Relaxed structures from a DFT study of these cases:
- a 2-atom Sb cluster on α-cristobalite SiO2(101) with 4.9 F per nm²
- a single Sb adatom on α-cristobalite SiO2(101) with 4.9 F per nm²
- a 3-atom Sb cluster on α-cristobalite SiO2(101) with 4.9 F per nm²
- a 4-atom Sb cluster on α-cristobalite SiO2(101) with 4.9 F per nm²
- a 5-atom Sb cluster on α-cristobalite SiO2(101) with 4.9 F per nm²
- a 6-atom Sb cluster on α-cristobalite SiO2(101) with 4.9 F per nm²

They can include metastable forms and reference structures, such as a clean host or a free molecule. Learned potentials proposed many of the starting structures, and made any amorphous part.

A slab (F8H8O56Sb2Si32), relaxed in r2SCAN+rVV10 with the first 40 atoms held:
106
Lattice="12.8567 0 0 -2.0524 12.6918 0 0 0 26.7" pbc="T T F"
H 7.08 2.814 2
H 3.353 5.987 2
H -0.375 9.16 2
H 8.755 12.333 2
H 1.73 0.184 2.474
H 10.859 3.357 2.474
H 7.132 6.53 2.474
H 3.405 9.703 2.474
O 5.86 1.102 3.332
O 2.133 4.275 3.332
O 11.262 7.448 3.332
O 7.535 10.621 3.332
Si 6.589 2.542 3.355
Si 2.862 5.715 3.355
Si -0.866 8.888 3.355
Si 8.264 12.061 3.355
Si 2.254 0.294 3.843
O 9.267 0.518 3.774
Si 11.383 3.467 3.843
O 5.539 3.691 3.774
Si 7.656 6.64 3.843
O 1.812 6.864 3.774
Si 3.929 9.813 3.843
O 10.941 10.037 3.774
O 0 2.816 3.898
O 9.129 5.989 3.898
O 5.402 9.162 3.898
O 1.675 12.335 3.898
Si 5.232 0.017 4.345
O 2.383 1.84 4.29
Si 1.505 3.19 4.345
O 11.512 5.013 4.29
Si 10.634 6.363 4.345
O 7.785 8.186 4.29
Si 6.907 9.536 4.345
O 4.058 11.359 4.29
O 7.806 2.578 4.414
O 4.078 5.75 4.414
O 0.351 8.923 4.414
O 9.48 12.096 4.414
Si 9.103 1.719 4.846
Si 5.376 4.892 4.846
Si 1.649 8.065 4.846
Si 10.778 11.238 4.846
O 10.408 2.673 4.866
O 6.68 5.847 4.866
O 2.954 9.019 4.866
O -0.774 12.193 4.866
O 5.265 0.651 5.831
O 1.537 3.819 5.833
O 10.664 6.993 5.833
O 6.937 10.168 5.832
O 8.901 1.124 6.331
O 5.174 4.297 6.331
O 1.447 7.475 6.333
O 10.58 10.645 6.333
Si 4.708 0.373 7.319
O 0.236 2.114 7.321
Si 0.98 3.548 7.322
O 9.367 5.29 7.328
Si 10.113 6.724 7.325
O 5.647 8.46 7.325
Si 6.385 9.897 7.323
O 1.919 11.626 7.305
O 3.662 1.529 7.73
O -0.065 4.707 7.726
O 9.071 7.885 7.733
O 5.339 11.054 7.731
Si 9.512 1.28 7.82
Si 5.786 4.451 7.821
Si 2.06 7.626 7.822
Si -1.667 10.803 7.824
O 10.982 0.618 7.888
O 7.257 3.791 7.888
O 3.533 6.969 7.884
O -0.195 10.146 7.895
O 9.659 2.835 8.232
O 5.931 6.005 8.235
O 2.202 9.179 8.244
O -1.524 12.357 8.237
Si 12.488 0.996 8.31
Si 8.764 4.167 8.311
Si 5.04 7.34 8.309
Si 1.315 10.518 8.307
O 5.92 0.414 8.383
O 2.195 3.586 8.383
O 11.331 6.763 8.383
O 7.602 9.942 8.381
O 8.526 0.512 8.835
Si 3.499 2.735 8.793
O 4.802 3.678 8.833
Si -0.224 5.908 8.794
O 1.085 6.841 8.833
Si 8.902 9.089 8.797
O 10.204 10.033 8.837
Si 5.174 12.258 8.795
F 12.521 1.56 9.777
F 8.797 4.724 9.78
F 5.072 7.899 9.778
F 1.372 11.113 9.762
F 3.291 2.146 10.23
F -0.433 5.308 10.226
F 8.682 8.499 10.231
F 4.966 11.669 10.231
Sb -0.562 8.765 11.724
Sb 11.089 8.231 13.818

A slab (F8H8O56Sb2Si32), relaxed in PBEsol with the first 40 atoms held:
106
Lattice="12.8567 0 0 -2.0524 12.6918 0 0 0 26.7" pbc="T T F"
H 7.08 2.814 2
H 3.353 5.987 2
H -0.375 9.16 2
H 8.755 12.333 2
H 1.73 0.184 2.474
H 10.859 3.357 2.474
H 7.132 6.53 2.474
H 3.405 9.703 2.474
O 5.86 1.102 3.332
O 2.133 4.275 3.332
O 11.262 7.448 3.332
O 7.535 10.621 3.332
Si 6.589 2.542 3.355
Si 2.862 5.715 3.355
Si -0.866 8.888 3.355
Si 8.264 12.061 3.355
Si 2.254 0.294 3.843
O 9.267 0.518 3.774
Si 11.383 3.467 3.843
O 5.539 3.691 3.774
Si 7.656 6.64 3.843
O 1.812 6.864 3.774
Si 3.929 9.813 3.843
O 10.941 10.037 3.774
O 0 2.816 3.898
O 9.129 5.989 3.898
O 5.402 9.162 3.898
O 1.675 12.335 3.898
Si 5.232 0.017 4.345
O 2.383 1.84 4.29
Si 1.505 3.19 4.345
O 11.512 5.013 4.29
Si 10.634 6.363 4.345
O 7.785 8.186 4.29
Si 6.907 9.536 4.345
O 4.058 11.359 4.29
O 7.806 2.578 4.414
O 4.078 5.75 4.414
O 0.351 8.923 4.414
O 9.48 12.096 4.414
Si 9.106 1.718 4.858
O 10.414 2.675 4.883
Si 5.379 4.891 4.858
O 6.686 5.849 4.883
Si 1.652 8.064 4.858
O 2.96 9.021 4.882
Si 10.782 11.237 4.859
O -0.768 12.195 4.882
O 5.264 0.647 5.843
O 1.534 3.813 5.845
O 10.664 6.984 5.847
O 6.936 10.159 5.846
O 8.902 1.129 6.354
O 5.175 4.303 6.354
O 1.447 7.482 6.356
O 10.584 10.65 6.357
Si 4.713 0.372 7.341
Si 0.984 3.551 7.346
Si 6.394 9.899 7.35
O 1.923 11.621 7.339
O 0.234 2.115 7.366
O 9.369 5.291 7.376
Si 10.121 6.725 7.351
O 5.654 8.458 7.377
O -0.066 4.716 7.746
O 3.658 1.531 7.751
O 9.074 7.894 7.752
O 5.341 11.061 7.753
O 10.984 0.603 7.922
Si 9.516 1.284 7.851
O 7.261 3.777 7.919
Si 5.79 4.452 7.851
O 3.538 6.956 7.913
Si 2.066 7.63 7.852
O -0.189 10.133 7.931
Si -1.658 10.808 7.854
O 9.679 2.838 8.28
O 5.949 6.005 8.287
O 2.222 9.182 8.295
O -1.504 12.362 8.283
O 5.926 0.431 8.413
Si 12.489 0.997 8.363
O 2.203 3.604 8.413
Si 8.764 4.166 8.366
O 11.339 6.784 8.418
Si 5.041 7.338 8.366
O 7.613 9.963 8.413
Si 1.32 10.52 8.361
Si 3.502 2.735 8.827
Si -0.22 5.912 8.832
Si 8.912 9.094 8.829
Si 5.177 12.261 8.83
O 8.534 0.519 8.882
O 4.811 3.679 8.877
O 1.098 6.843 8.878
O 10.218 10.04 8.885
F 12.511 1.548 9.843
F 8.784 4.71 9.848
F 5.057 7.884 9.848
F 1.373 11.119 9.82
F 3.285 2.147 10.271
F -0.435 5.302 10.268
F 8.689 8.501 10.272
F 4.962 11.67 10.274
Sb 1.197 8.174 12.396
Sb -1.102 9.105 12.373

A slab (F8H8O56Sb2Si32), relaxed in rev-vdW-DF2 with the first 40 atoms held:
106
Lattice="12.8567 0 0 -2.0524 12.6918 0 0 0 26.7" pbc="T T F"
H 7.08 2.814 2
H 3.353 5.987 2
H -0.375 9.16 2
H 8.755 12.333 2
H 1.73 0.184 2.474
H 10.859 3.357 2.474
H 7.132 6.53 2.474
H 3.405 9.703 2.474
O 5.86 1.102 3.332
O 2.133 4.275 3.332
O 11.262 7.448 3.332
O 7.535 10.621 3.332
Si 6.589 2.542 3.355
Si 2.862 5.715 3.355
Si -0.866 8.888 3.355
Si 8.264 12.061 3.355
Si 2.254 0.294 3.843
O 9.267 0.518 3.774
Si 11.383 3.467 3.843
O 5.539 3.691 3.774
Si 7.656 6.64 3.843
O 1.812 6.864 3.774
Si 3.929 9.813 3.843
O 10.941 10.037 3.774
O 0 2.816 3.898
O 9.129 5.989 3.898
O 5.402 9.162 3.898
O 1.675 12.335 3.898
Si 5.232 0.017 4.345
O 2.383 1.84 4.29
Si 1.505 3.19 4.345
O 11.512 5.013 4.29
Si 10.634 6.363 4.345
O 7.785 8.186 4.29
Si 6.907 9.536 4.345
O 4.058 11.359 4.29
O 7.806 2.578 4.414
O 4.078 5.75 4.414
O 0.351 8.923 4.414
O 9.48 12.096 4.414
Si 9.105 1.715 4.865
O 10.416 2.674 4.893
Si 5.377 4.888 4.864
O 6.688 5.848 4.892
Si 1.65 8.061 4.864
O 2.962 9.02 4.892
Si 10.78 11.234 4.865
O -0.767 12.194 4.892
O 5.265 0.658 5.842
O 1.536 3.824 5.845
O 10.665 6.996 5.846
O 6.937 10.17 5.845
O 8.891 1.111 6.356
O 5.164 4.285 6.357
O 1.435 7.463 6.358
O 10.57 10.632 6.359
Si 4.692 0.367 7.333
O 0.224 2.097 7.331
Si 0.964 3.545 7.338
O 9.359 5.272 7.34
Si 10.1 6.72 7.342
O 5.642 8.44 7.342
Si 6.372 9.892 7.341
O 1.912 11.604 7.304
O 3.624 1.519 7.744
O -0.1 4.703 7.738
O 9.037 7.88 7.745
O 5.305 11.047 7.746
O 10.98 0.573 7.924
Si 9.509 1.26 7.856
O 7.256 3.747 7.921
Si 5.783 4.429 7.857
O 3.532 6.925 7.915
Si 2.058 7.606 7.856
O -0.194 10.101 7.929
Si -1.666 10.782 7.859
Si 12.49 0.981 8.347
O 9.682 2.82 8.278
Si 8.766 4.151 8.349
O 5.952 5.988 8.286
Si 5.04 7.323 8.35
O 2.227 9.164 8.29
Si 1.32 10.504 8.341
O -1.5 12.343 8.281
O 5.896 0.421 8.422
O 2.172 3.595 8.423
O 11.309 6.775 8.426
O 7.583 9.954 8.423
Si 3.475 2.72 8.831
Si -0.248 5.897 8.834
Si 8.883 9.078 8.832
Si 5.149 12.246 8.834
O 8.516 0.497 8.884
O 4.792 3.658 8.88
O 1.077 6.825 8.88
O 10.2 10.018 8.887
F 12.522 1.561 9.822
F 8.795 4.725 9.826
F 5.064 7.899 9.827
F 1.378 11.129 9.796
F 3.258 2.117 10.275
F -0.464 5.274 10.27
F 8.661 8.471 10.275
F 4.935 11.64 10.277
Sb 1.323 8.183 12.34
Sb -0.997 9.118 12.31

A slab (F8H8O56Sb2Si32), relaxed in PBEsol with the first 40 atoms held:
106
Lattice="12.8567 0 0 -2.0524 12.6918 0 0 0 26.7" pbc="T T F"
H 7.08 2.814 2
H 3.353 5.987 2
H -0.375 9.16 2
H 8.755 12.333 2
H 1.73 0.184 2.474
H 10.859 3.357 2.474
H 7.132 6.53 2.474
H 3.405 9.703 2.474
O 5.86 1.102 3.332
O 2.133 4.275 3.332
O 11.262 7.448 3.332
O 7.535 10.621 3.332
Si 6.589 2.542 3.355
Si 2.862 5.715 3.355
Si -0.866 8.888 3.355
Si 8.264 12.061 3.355
Si 2.254 0.294 3.843
O 9.267 0.518 3.774
Si 11.383 3.467 3.843
O 5.539 3.691 3.774
Si 7.656 6.64 3.843
O 1.812 6.864 3.774
Si 3.929 9.813 3.843
O 10.941 10.037 3.774
O 0 2.816 3.898
O 9.129 5.989 3.898
O 5.402 9.162 3.898
O 1.675 12.335 3.898
Si 5.232 0.017 4.345
O 2.383 1.84 4.29
Si 1.505 3.19 4.345
O 11.512 5.013 4.29
Si 10.634 6.363 4.345
O 7.785 8.186 4.29
Si 6.907 9.536 4.345
O 4.058 11.359 4.29
O 7.806 2.578 4.414
O 4.078 5.75 4.414
O 0.351 8.923 4.414
O 9.48 12.096 4.414
Si 9.107 1.718 4.858
O 10.414 2.675 4.883
Si 5.379 4.891 4.858
O 6.686 5.849 4.883
Si 1.652 8.064 4.858
O 2.96 9.021 4.882
Si 10.781 11.237 4.858
O -0.768 12.195 4.882
O 5.262 0.641 5.845
O 1.534 3.814 5.845
O 10.663 6.987 5.845
O 6.937 10.16 5.845
O 8.903 1.129 6.354
O 5.177 4.302 6.354
O 1.448 7.478 6.355
O 10.581 10.649 6.355
Si 4.716 0.38 7.348
Si 0.987 3.557 7.348
Si 10.12 6.73 7.349
Si 6.392 9.903 7.349
O 0.238 2.121 7.371
O 9.368 5.296 7.376
O 5.646 8.466 7.373
O 1.918 11.633 7.367
O 5.343 11.069 7.75
O 3.666 1.546 7.751
O -0.062 4.722 7.751
O 9.074 7.899 7.751
O 10.989 0.607 7.92
Si 9.521 1.287 7.85
O 7.263 3.779 7.92
Si 5.794 4.458 7.85
O 3.539 6.955 7.915
Si 2.068 7.63 7.85
O -0.191 10.13 7.924
Si -1.66 10.81 7.851
O 9.683 2.842 8.275
O 5.956 6.013 8.277
O 2.225 9.184 8.283
O -1.499 12.365 8.277
O 5.933 0.441 8.414
Si 12.493 0.998 8.364
O 2.206 3.614 8.413
Si 8.767 4.169 8.365
O 11.34 6.789 8.413
Si 5.042 7.341 8.363
O 7.609 9.963 8.415
Si 1.315 10.515 8.365
Si 3.507 2.746 8.829
Si -0.218 5.921 8.832
Si 8.911 9.098 8.83
Si 5.182 12.268 8.83
O 8.541 0.523 8.883
O 4.814 3.692 8.882
O 1.096 6.855 8.882
O 10.215 10.047 8.884
F 12.515 1.545 9.845
F 8.789 4.711 9.848
F 5.063 7.886 9.845
F 1.348 11.074 9.842
F 3.288 2.155 10.272
F -0.438 5.321 10.272
F 8.694 8.503 10.272
F 4.965 11.674 10.272
Sb -0.644 8.747 11.966
Sb -1.165 9.485 14.272

A slab (F8H8O56Sb2Si32), relaxed in rev-vdW-DF2 with the first 40 atoms held:
106
Lattice="12.8567 0 0 -2.0524 12.6918 0 0 0 26.7" pbc="T T F"
H 7.08 2.814 2
H 3.353 5.987 2
H -0.375 9.16 2
H 8.755 12.333 2
H 1.73 0.184 2.474
H 10.859 3.357 2.474
H 7.132 6.53 2.474
H 3.405 9.703 2.474
O 5.86 1.102 3.332
O 2.133 4.275 3.332
O 11.262 7.448 3.332
O 7.535 10.621 3.332
Si 6.589 2.542 3.355
Si 2.862 5.715 3.355
Si -0.866 8.888 3.355
Si 8.264 12.061 3.355
Si 2.254 0.294 3.843
O 9.267 0.518 3.774
Si 11.383 3.467 3.843
O 5.539 3.691 3.774
Si 7.656 6.64 3.843
O 1.812 6.864 3.774
Si 3.929 9.813 3.843
O 10.941 10.037 3.774
O 0 2.816 3.898
O 9.129 5.989 3.898
O 5.402 9.162 3.898
O 1.675 12.335 3.898
Si 5.232 0.017 4.345
O 2.383 1.84 4.29
Si 1.505 3.19 4.345
O 11.512 5.013 4.29
Si 10.634 6.363 4.345
O 7.785 8.186 4.29
Si 6.907 9.536 4.345
O 4.058 11.359 4.29
O 7.806 2.578 4.414
O 4.078 5.75 4.414
O 0.351 8.923 4.414
O 9.48 12.096 4.414
Si 9.105 1.715 4.865
O 10.416 2.674 4.892
Si 5.377 4.888 4.865
O 6.688 5.848 4.892
Si 1.65 8.061 4.865
O 2.961 9.02 4.892
Si 10.78 11.234 4.865
O -0.767 12.194 4.892
O 5.264 0.655 5.844
O 1.536 3.825 5.844
O 10.664 6.998 5.845
O 6.938 10.172 5.845
O 8.893 1.111 6.357
O 5.166 4.284 6.357
O 1.437 7.46 6.358
O 10.569 10.632 6.358
Si 4.697 0.376 7.338
O 0.23 2.101 7.336
Si 0.968 3.55 7.339
O 9.36 5.278 7.341
Si 10.1 6.725 7.341
O 5.636 8.448 7.338
Si 6.372 9.897 7.341
O 1.91 11.616 7.329
O 3.632 1.533 7.744
O -0.096 4.707 7.741
O 9.039 7.886 7.745
O 5.308 11.056 7.743
O 10.986 0.576 7.921
Si 9.515 1.262 7.855
O 7.259 3.75 7.921
Si 5.788 4.434 7.855
O 3.534 6.924 7.915
Si 2.061 7.606 7.856
O -0.194 10.099 7.923
Si -1.665 10.784 7.856
Si 12.496 0.982 8.348
O 9.688 2.824 8.273
Si 8.769 4.154 8.348
O 5.96 5.995 8.275
Si 5.043 7.326 8.346
O 2.23 9.166 8.281
Si 1.318 10.501 8.345
O -1.493 12.344 8.275
O 5.905 0.433 8.423
O 2.178 3.605 8.422
O 11.312 6.78 8.422
O 7.581 9.955 8.424
Si 3.48 2.731 8.833
Si -0.245 5.904 8.833
Si 8.883 9.082 8.835
Si 5.155 12.253 8.834
O 8.524 0.502 8.886
O 4.797 3.671 8.884
O 1.077 6.834 8.884
O 10.198 10.025 8.886
F 12.526 1.556 9.824
F 8.8 4.724 9.827
F 5.07 7.898 9.824
F 1.36 11.091 9.817
F 3.263 2.126 10.276
F -0.465 5.29 10.273
F 8.664 8.474 10.277
F 4.938 11.646 10.276
Sb -0.651 8.789 11.949
Sb -1.19 9.551 14.262

A slab (F8H8O56Sb3Si32, net moment 1 μB), relaxed in r2SCAN+rVV10 with the first 40 atoms held:
107
Lattice="12.8567 0 0 -2.0524 12.6918 0 0 0 26.7" pbc="T T F"
H 7.08 2.814 2
H 3.353 5.987 2
H -0.375 9.16 2
H 8.755 12.333 2
H 1.73 0.184 2.474
H 10.859 3.357 2.474
H 7.132 6.53 2.474
H 3.405 9.703 2.474
O 5.86 1.102 3.332
O 2.133 4.275 3.332
O 11.262 7.448 3.332
O 7.535 10.621 3.332
Si 6.589 2.542 3.355
Si 2.862 5.715 3.355
Si -0.866 8.888 3.355
Si 8.264 12.061 3.355
Si 2.254 0.294 3.843
O 9.267 0.518 3.774
Si 11.383 3.467 3.843
O 5.539 3.691 3.774
Si 7.656 6.64 3.843
O 1.812 6.864 3.774
Si 3.929 9.813 3.843
O 10.941 10.037 3.774
O 0 2.816 3.898
O 9.129 5.989 3.898
O 5.402 9.162 3.898
O 1.675 12.335 3.898
Si 5.232 0.017 4.345
O 2.383 1.84 4.29
Si 1.505 3.19 4.345
O 11.512 5.013 4.29
Si 10.634 6.363 4.345
O 7.785 8.186 4.29
Si 6.907 9.536 4.345
O 4.058 11.359 4.29
O 7.806 2.578 4.414
O 4.078 5.75 4.414
O 0.351 8.923 4.414
O 9.48 12.096 4.414
Si 9.104 1.719 4.847
Si 5.376 4.892 4.846
Si 1.649 8.065 4.846
Si 10.778 11.238 4.846
O 10.408 2.674 4.866
O 6.68 5.846 4.866
O 2.953 9.019 4.866
O -0.774 12.192 4.866
O 5.257 0.644 5.835
O 1.536 3.819 5.834
O 10.666 7.003 5.829
O 6.942 10.163 5.833
O 8.908 1.136 6.338
O 5.172 4.299 6.332
O 1.443 7.469 6.33
O 10.571 10.644 6.33
Si 4.699 0.37 7.323
O 0.247 2.099 7.313
Si 0.981 3.538 7.321
O 9.369 5.267 7.271
Si 10.1 6.71 7.311
O 5.625 8.454 7.307
Si 6.373 9.886 7.316
O 1.902 11.627 7.321
O 3.658 1.53 7.735
O -0.071 4.691 7.732
O 9.049 7.858 7.733
O 5.326 11.047 7.708
Si 9.508 1.281 7.834
Si 5.778 4.454 7.824
Si 2.046 7.621 7.823
Si -1.681 10.79 7.823
O 10.982 0.631 7.908
O 7.251 3.799 7.892
O 3.516 6.96 7.897
O -0.209 10.13 7.891
O 5.921 6.009 8.238
O 2.192 9.174 8.24
O -1.535 12.341 8.248
Si 12.496 0.993 8.315
O 9.643 2.835 8.261
Si 8.76 4.178 8.293
Si 5.026 7.342 8.306
Si 1.298 10.509 8.31
O 5.913 0.405 8.385
O 2.191 3.583 8.388
O 11.306 6.739 8.383
O 7.581 9.917 8.386
O 8.521 0.485 8.824
Si 3.497 2.734 8.8
O 4.796 3.681 8.836
Si -0.24 5.898 8.791
O 1.057 6.848 8.832
Si 8.887 9.068 8.795
O 10.191 10.009 8.828
Si 5.163 12.239 8.786
F 8.822 4.819 9.73
F 12.564 1.577 9.774
F 5.067 7.915 9.769
F 1.331 11.073 9.777
F 3.29 2.146 10.237
F -0.447 5.308 10.229
F 8.683 8.481 10.232
F 4.949 11.614 10.207
Sb 7.574 2.077 12.091
Sb 9.828 0.326 12.238
Sb 10.117 2.986 12.439

A slab (F8H8O56Sb3Si32, net moment 1 μB), relaxed in r2SCAN+rVV10 with the first 40 atoms held:
107
Lattice="12.8567 0 0 -2.0524 12.6918 0 0 0 26.7" pbc="T T F"
H 7.08 2.814 2
H 3.353 5.987 2
H -0.375 9.16 2
H 8.755 12.333 2
H 1.73 0.184 2.474
H 10.859 3.357 2.474
H 7.132 6.53 2.474
H 3.405 9.703 2.474
O 5.86 1.102 3.332
O 2.133 4.275 3.332
O 11.262 7.448 3.332
O 7.535 10.621 3.332
Si 6.589 2.542 3.355
Si 2.862 5.715 3.355
Si -0.866 8.888 3.355
Si 8.264 12.061 3.355
Si 2.254 0.294 3.843
O 9.267 0.518 3.774
Si 11.383 3.467 3.843
O 5.539 3.691 3.774
Si 7.656 6.64 3.843
O 1.812 6.864 3.774
Si 3.929 9.813 3.843
O 10.941 10.037 3.774
O 0 2.816 3.898
O 9.129 5.989 3.898
O 5.402 9.162 3.898
O 1.675 12.335 3.898
Si 5.232 0.017 4.345
O 2.383 1.84 4.29
Si 1.505 3.19 4.345
O 11.512 5.013 4.29
Si 10.634 6.363 4.345
O 7.785 8.186 4.29
Si 6.907 9.536 4.345
O 4.058 11.359 4.29
O 7.806 2.578 4.414
O 4.078 5.75 4.414
O 0.351 8.923 4.414
O 9.48 12.096 4.414
Si 9.105 1.72 4.847
Si 5.376 4.892 4.846
Si 1.649 8.065 4.845
Si 10.778 11.238 4.845
O 10.409 2.674 4.865
O 6.68 5.847 4.866
O 2.953 9.019 4.866
O -0.774 12.192 4.866
O 5.257 0.643 5.835
O 1.538 3.821 5.833
O 10.664 6.999 5.831
O 6.942 10.162 5.833
O 8.909 1.135 6.337
O 5.172 4.299 6.332
O 1.444 7.47 6.33
O 10.571 10.644 6.33
Si 4.699 0.367 7.323
O 0.243 2.097 7.299
Si 0.979 3.536 7.318
O 9.366 5.266 7.28
Si 10.1 6.707 7.314
O 5.628 8.449 7.306
Si 6.374 9.882 7.316
O 1.901 11.624 7.318
O 3.656 1.526 7.734
O -0.073 4.688 7.73
O 9.052 7.858 7.736
O 5.325 11.041 7.709
Si 9.506 1.281 7.834
Si 5.776 4.452 7.825
Si 2.046 7.621 7.823
Si -1.681 10.791 7.823
O 10.981 0.632 7.915
O 7.247 3.794 7.896
O 3.516 6.961 7.895
O -0.21 10.13 7.892
O 5.919 6.006 8.241
O 2.19 9.174 8.241
O -1.534 12.343 8.245
Si 12.497 0.995 8.309
O 9.64 2.833 8.267
Si 8.756 4.176 8.3
Si 5.026 7.34 8.307
Si 1.297 10.509 8.31
O 5.912 0.402 8.385
O 2.186 3.575 8.387
O 11.308 6.736 8.383
O 7.581 9.915 8.387
O 8.52 0.481 8.821
Si 3.494 2.73 8.799
O 4.792 3.677 8.834
Si -0.239 5.894 8.79
O 1.058 6.843 8.829
Si 8.889 9.068 8.795
O 10.19 10.012 8.828
Si 5.162 12.236 8.784
F 8.811 4.809 9.74
F 12.576 1.589 9.764
F 5.068 7.918 9.768
F 1.333 11.078 9.775
F 3.289 2.142 10.236
F -0.445 5.303 10.228
F 8.685 8.484 10.234
F 4.949 11.613 10.205
Sb 7.725 2.037 12.133
Sb 9.857 0.137 12.266
Sb 10.326 2.788 12.327

A slab (F8H8O56Sb3Si32, net moment 1 μB), relaxed in r2SCAN+rVV10 with the first 40 atoms held:
107
Lattice="12.8567 0 0 -2.0524 12.6918 0 0 0 26.7" pbc="T T F"
H 7.08 2.814 2
H 3.353 5.987 2
H -0.375 9.16 2
H 8.755 12.333 2
H 1.73 0.184 2.474
H 10.859 3.357 2.474
H 7.132 6.53 2.474
H 3.405 9.703 2.474
O 5.86 1.102 3.332
O 2.133 4.275 3.332
O 11.262 7.448 3.332
O 7.535 10.621 3.332
Si 6.589 2.542 3.355
Si 2.862 5.715 3.355
Si -0.866 8.888 3.355
Si 8.264 12.061 3.355
Si 2.254 0.294 3.843
O 9.267 0.518 3.774
Si 11.383 3.467 3.843
O 5.539 3.691 3.774
Si 7.656 6.64 3.843
O 1.812 6.864 3.774
Si 3.929 9.813 3.843
O 10.941 10.037 3.774
O 0 2.816 3.898
O 9.129 5.989 3.898
O 5.402 9.162 3.898
O 1.675 12.335 3.898
Si 5.232 0.017 4.345
O 2.383 1.84 4.29
Si 1.505 3.19 4.345
O 11.512 5.013 4.29
Si 10.634 6.363 4.345
O 7.785 8.186 4.29
Si 6.907 9.536 4.345
O 4.058 11.359 4.29
O 7.806 2.578 4.414
O 4.078 5.75 4.414
O 0.351 8.923 4.414
O 9.48 12.096 4.414
Si 9.105 1.72 4.847
Si 5.376 4.892 4.846
Si 1.649 8.065 4.845
Si 10.778 11.238 4.845
O 10.409 2.675 4.866
O 6.68 5.846 4.866
O 2.953 9.019 4.866
O -0.774 12.192 4.865
O 5.257 0.642 5.835
O 1.539 3.822 5.832
O 10.662 6.995 5.833
O 6.941 10.16 5.834
O 8.91 1.136 6.336
O 5.171 4.3 6.331
O 1.443 7.471 6.33
O 10.572 10.646 6.33
Si 4.692 0.361 7.32
O 0.231 2.095 7.282
Si 0.971 3.532 7.314
O 9.352 5.268 7.282
Si 10.094 6.705 7.315
O 5.62 8.445 7.297
Si 6.367 9.879 7.314
O 1.891 11.62 7.307
O 3.65 1.522 7.729
O -0.079 4.685 7.726
O 9.049 7.86 7.735
O 5.318 11.038 7.704
Si 9.499 1.281 7.837
Si 5.768 4.452 7.827
Si 2.04 7.621 7.825
Si -1.687 10.794 7.826
O 10.974 0.633 7.924
O 7.238 3.793 7.905
O 3.51 6.961 7.904
O -0.218 10.13 7.902
O 5.911 6.005 8.244
O 2.182 9.173 8.245
O -1.54 12.346 8.245
Si 12.492 0.999 8.304
O 9.632 2.834 8.267
Si 8.747 4.176 8.305
Si 5.021 7.341 8.306
Si 1.292 10.51 8.309
O 5.899 0.391 8.389
O 2.172 3.563 8.39
O 11.299 6.728 8.388
O 7.569 9.908 8.39
O 8.507 0.483 8.818
Si 3.485 2.723 8.797
O 4.777 3.678 8.831
Si -0.245 5.889 8.79
O 1.05 6.842 8.827
Si 8.882 9.068 8.796
O 10.179 10.017 8.827
Si 5.154 12.23 8.783
F 8.807 4.807 9.745
F 12.588 1.608 9.752
F 5.07 7.926 9.764
F 1.338 11.088 9.77
F 3.286 2.133 10.234
F -0.445 5.294 10.227
F 8.685 8.478 10.234
F 4.947 11.606 10.204
Sb 9.953 0.105 12.227
Sb 7.771 1.951 12.179
Sb 10.341 2.779 12.322

A slab (F8H8O56Sb3Si32, net moment 1 μB), relaxed in r2SCAN+rVV10 with the first 40 atoms held:
107
Lattice="12.8567 0 0 -2.0524 12.6918 0 0 0 26.7" pbc="T T F"
H 7.08 2.814 2
H 3.353 5.987 2
H -0.375 9.16 2
H 8.755 12.333 2
H 1.73 0.184 2.474
H 10.859 3.357 2.474
H 7.132 6.53 2.474
H 3.405 9.703 2.474
O 5.86 1.102 3.332
O 2.133 4.275 3.332
O 11.262 7.448 3.332
O 7.535 10.621 3.332
Si 6.589 2.542 3.355
Si 2.862 5.715 3.355
Si -0.866 8.888 3.355
Si 8.264 12.061 3.355
Si 2.254 0.294 3.843
O 9.267 0.518 3.774
Si 11.383 3.467 3.843
O 5.539 3.691 3.774
Si 7.656 6.64 3.843
O 1.812 6.864 3.774
Si 3.929 9.813 3.843
O 10.941 10.037 3.774
O 0 2.816 3.898
O 9.129 5.989 3.898
O 5.402 9.162 3.898
O 1.675 12.335 3.898
Si 5.232 0.017 4.345
O 2.383 1.84 4.29
Si 1.505 3.19 4.345
O 11.512 5.013 4.29
Si 10.634 6.363 4.345
O 7.785 8.186 4.29
Si 6.907 9.536 4.345
O 4.058 11.359 4.29
O 7.806 2.578 4.414
O 4.078 5.75 4.414
O 0.351 8.923 4.414
O 9.48 12.096 4.414
Si 9.104 1.719 4.845
Si 5.377 4.892 4.846
Si 1.649 8.065 4.846
Si 10.778 11.238 4.845
O 10.408 2.674 4.866
O 6.68 5.847 4.866
O 2.953 9.02 4.866
O -0.774 12.192 4.866
O 5.261 0.644 5.835
O 1.536 3.82 5.833
O 10.666 6.997 5.832
O 6.934 10.165 5.833
O 8.905 1.127 6.33
O 5.178 4.298 6.332
O 1.446 7.469 6.33
O 10.575 10.642 6.33
Si 4.711 0.368 7.326
O 0.25 2.101 7.316
Si 0.983 3.54 7.322
O 9.373 5.269 7.294
Si 10.108 6.709 7.317
O 5.64 8.448 7.313
Si 6.378 9.885 7.322
O 1.916 11.625 7.325
O 3.666 1.525 7.739
O -0.067 4.692 7.734
O 9.06 7.861 7.734
O 5.327 11.033 7.738
Si 9.516 1.273 7.821
Si 5.787 4.451 7.824
Si 2.055 7.618 7.822
Si -1.67 10.789 7.82
O 10.99 0.62 7.886
O 7.257 3.792 7.893
O 3.526 6.957 7.89
O -0.199 10.13 7.885
O 9.654 2.827 8.242
O 5.93 6.004 8.241
O 2.201 9.172 8.239
O -1.524 12.342 8.24
Si 12.498 0.988 8.307
Si 8.768 4.166 8.302
Si 5.033 7.336 8.307
Si 1.307 10.506 8.31
O 5.927 0.407 8.386
O 2.196 3.582 8.385
O 11.319 6.746 8.383
O 7.595 9.921 8.382
O 8.542 0.476 8.819
Si 3.5 2.733 8.797
O 4.798 3.68 8.831
Si -0.231 5.899 8.795
O 1.07 6.844 8.832
Si 8.899 9.071 8.793
O 10.203 10.012 8.829
Si 5.176 12.244 8.798
F 12.541 1.556 9.773
F 8.825 4.772 9.752
F 5.068 7.908 9.771
F 1.337 11.069 9.777
F 3.292 2.15 10.237
F -0.438 5.313 10.233
F 8.692 8.487 10.232
F 4.97 11.656 10.236
Sb 6.77 2.498 11.811
Sb 9.596 2.059 12.086
Sb 8.155 3.27 14.007
